Relaxed structures: Ag3Sn with Pd on 4 of 18 Ag sites and Sb on 1 of 6 Sn sites

The cell and atoms relaxed within their starting symmetry. The learned potential PET-MAD chose the sites of any additives.

The crystal (Ag14Pd4SbSn5), relaxed in r2SCAN:
24
Lattice="6.9113 0.0654 -0.0978 3.2413 7.0048 0.041 0.4457 1.7057 9.1044" pbc="T T T"
Ag 4.385 5.173 0.255
Ag 2.282 3.235 0.521
Sb 6.271 2.97 0.912
Ag 4.087 1.011 1.253
Ag 1.259 0.713 1.762
Sn 9.253 5.858 2.183
Ag 6.283 5.531 2.43
Ag 4.097 3.535 2.8
Ag 8.165 3.327 3.206
Ag 5.997 1.377 3.656
Sn 3.011 1.075 4.147
Pd 4.239 6.181 4.304
Pd 7.98 5.928 4.68
Sn 5.987 4.023 5.102
Ag 3.024 3.906 5.499
Pd 0.945 1.962 5.871
Pd 4.769 1.75 6.242
Sn 2.9 6.66 6.683
Ag 5.9 6.672 6.657
Ag 7.803 4.61 7.278
Ag 4.834 4.267 7.798
Sn 2.715 2.289 8.023
Ag 6.694 2.066 8.431
Ag 7.816 7.183 8.797
